Relaxed crystal structures

Cs2PdO2 (Immm), relaxed in r2SCAN+rVV10:
{"group": "Immm", "cell": {"a": 9.524, "b": 6.291, "c": 3.309}, "sites": [["Cs", "4f", 0.1813, 0.5, 0], ["Pd", "2a", 0, 0, 0], ["O", "4h", 0, 0.2053, 0.5]]}

Cs2PtO2 (Immm), relaxed in r2SCAN+rVV10:
{"group": "Immm", "cell": {"a": 9.616, "b": 6.262, "c": 3.327}, "sites": [["Cs", "4f", 0.1804, 0.5, 0], ["Pt", "2a", 0, 0, 0], ["O", "4h", 0, 0.2021, 0.5]]}

Cs3PdAuO4 (P1), relaxed in r2SCAN+rVV10:
{"group": "P1", "cell": {"a": 6.823, "b": 6.789, "c": 6.169, "alpha": 86.66, "beta": 75.58, "gamma": 51.55}, "sites": [["Pd", "1a", 0, 0, 0], ["Au", "1a", 0.0039, -0.0046, 0.4975], ["O", "1a", 0.0555, 0.1574, 0.2245], ["O", "1a", 0.0421, 0.7812, 0.2523], ["O", "1a", -0.0528, 0.2223, 0.7482], ["O", "1a", -0.0453, 0.832, 0.7687], ["Cs", "1a", 0.4277, 0.3779, 0.896], ["Cs", "1a", 0.688, 0.6755, 0.0955], ["Cs", "1a", 0.2254, 0.3408, 0.4621]]}

Cs2IrO3 (Immm), relaxed in r2SCAN+rVV10:
{"group": "Immm", "cell": {"a": 3.815, "b": 4.71, "c": 14.147}, "sites": [["Cs", "4i", 0, 0, 0.3462], ["Ir", "2a", 0, 0, 0], ["O", "4i", 0, 0, 0.1318], ["O", "2b", 0.5, 0, 0]]}

Cs2RhO3 (Immm), relaxed in r2SCAN+rVV10:
{"group": "Immm", "cell": {"a": 3.854, "b": 4.604, "c": 14.173}, "sites": [["Cs", "4i", 0, 0, 0.3468], ["Rh", "2a", 0, 0, 0], ["O", "4i", 0, 0, 0.1307], ["O", "2b", 0.5, 0, 0]]}

Cs2NiO3 (Immm), relaxed in r2SCAN:
{"group": "Immm", "cell": {"a": 3.898, "b": 4.635, "c": 13.873}, "sites": [["Cs", "4i", 0, 0, 0.3514], ["Ni", "2a", 0, 0, 0], ["O", "4i", 0, 0, 0.1229], ["O", "2b", 0.5, 0, 0]]}

CsLiO (P21/m), relaxed in r2SCAN+rVV10:
{"group": "P2_1/m", "cell": {"a": 6.698, "b": 3.591, "c": 6.012, "beta": 127.66}, "sites": [["Cs", "2e", 0.6693, 0.75, 0.3562], ["O", "2e", 0.204, 0.25, 0.0282], ["Li", "2e", 0.1002, 0.75, 0.0062]]}

Cs2PdO2 (C2/m), no spin, relaxed in r2SCAN+rVV10:
{"group": "C2/m", "cell": {"a": 13.32, "b": 3.335, "c": 5.989, "beta": 128.43}, "sites": [["Cs", "4i", 0.332, 0, 0.3599], ["Pd", "2a", 0, 0, 0], ["O", "4i", 0.1072, 0.5, 0.0453]]}

Cs2RhO2 (Immm), relaxed in r2SCAN:
{"group": "Immm", "cell": {"a": 9.838, "b": 6.302, "c": 3.31}, "sites": [["Cs", "4f", 0.1761, 0.5, 0], ["Rh", "2a", 0, 0, 0], ["O", "4h", 0, 0.1978, 0.5]]}

Cs4NiPdO4 (C2/m), relaxed in r2SCAN+rVV10:
{"group": "C2/m", "cell": {"a": 10.054, "b": 6.255, "c": 6.452, "beta": 108.83}, "sites": [["Cs", "4i", 0.1801, 0.5, 0.0899], ["Cs", "4i", 0.1821, 0.5, 0.59], ["Pd", "2a", 0, 0, 0], ["Ni", "2c", 0, 0, 0.5], ["O", "8j", -0.0025, 0.198, 0.2649]]}

Cs2NiO2 (Immm), no spin, relaxed in r2SCAN+rVV10:
{"group": "Immm", "cell": {"a": 9.507, "b": 6.215, "c": 3.146}, "sites": [["Cs", "4f", 0.1805, 0.5, 0], ["Ni", "2a", 0, 0, 0], ["O", "4h", 0, 0.1929, 0.5]]}

Cs2PtO3 (Immm), relaxed in r2SCAN:
{"group": "Immm", "cell": {"a": 3.986, "b": 4.643, "c": 14.239}, "sites": [["Cs", "4i", 0, 0, 0.3502], ["Pt", "2a", 0, 0, 0], ["O", "4i", 0, 0, 0.1312], ["O", "2b", 0.5, 0, 0]]}
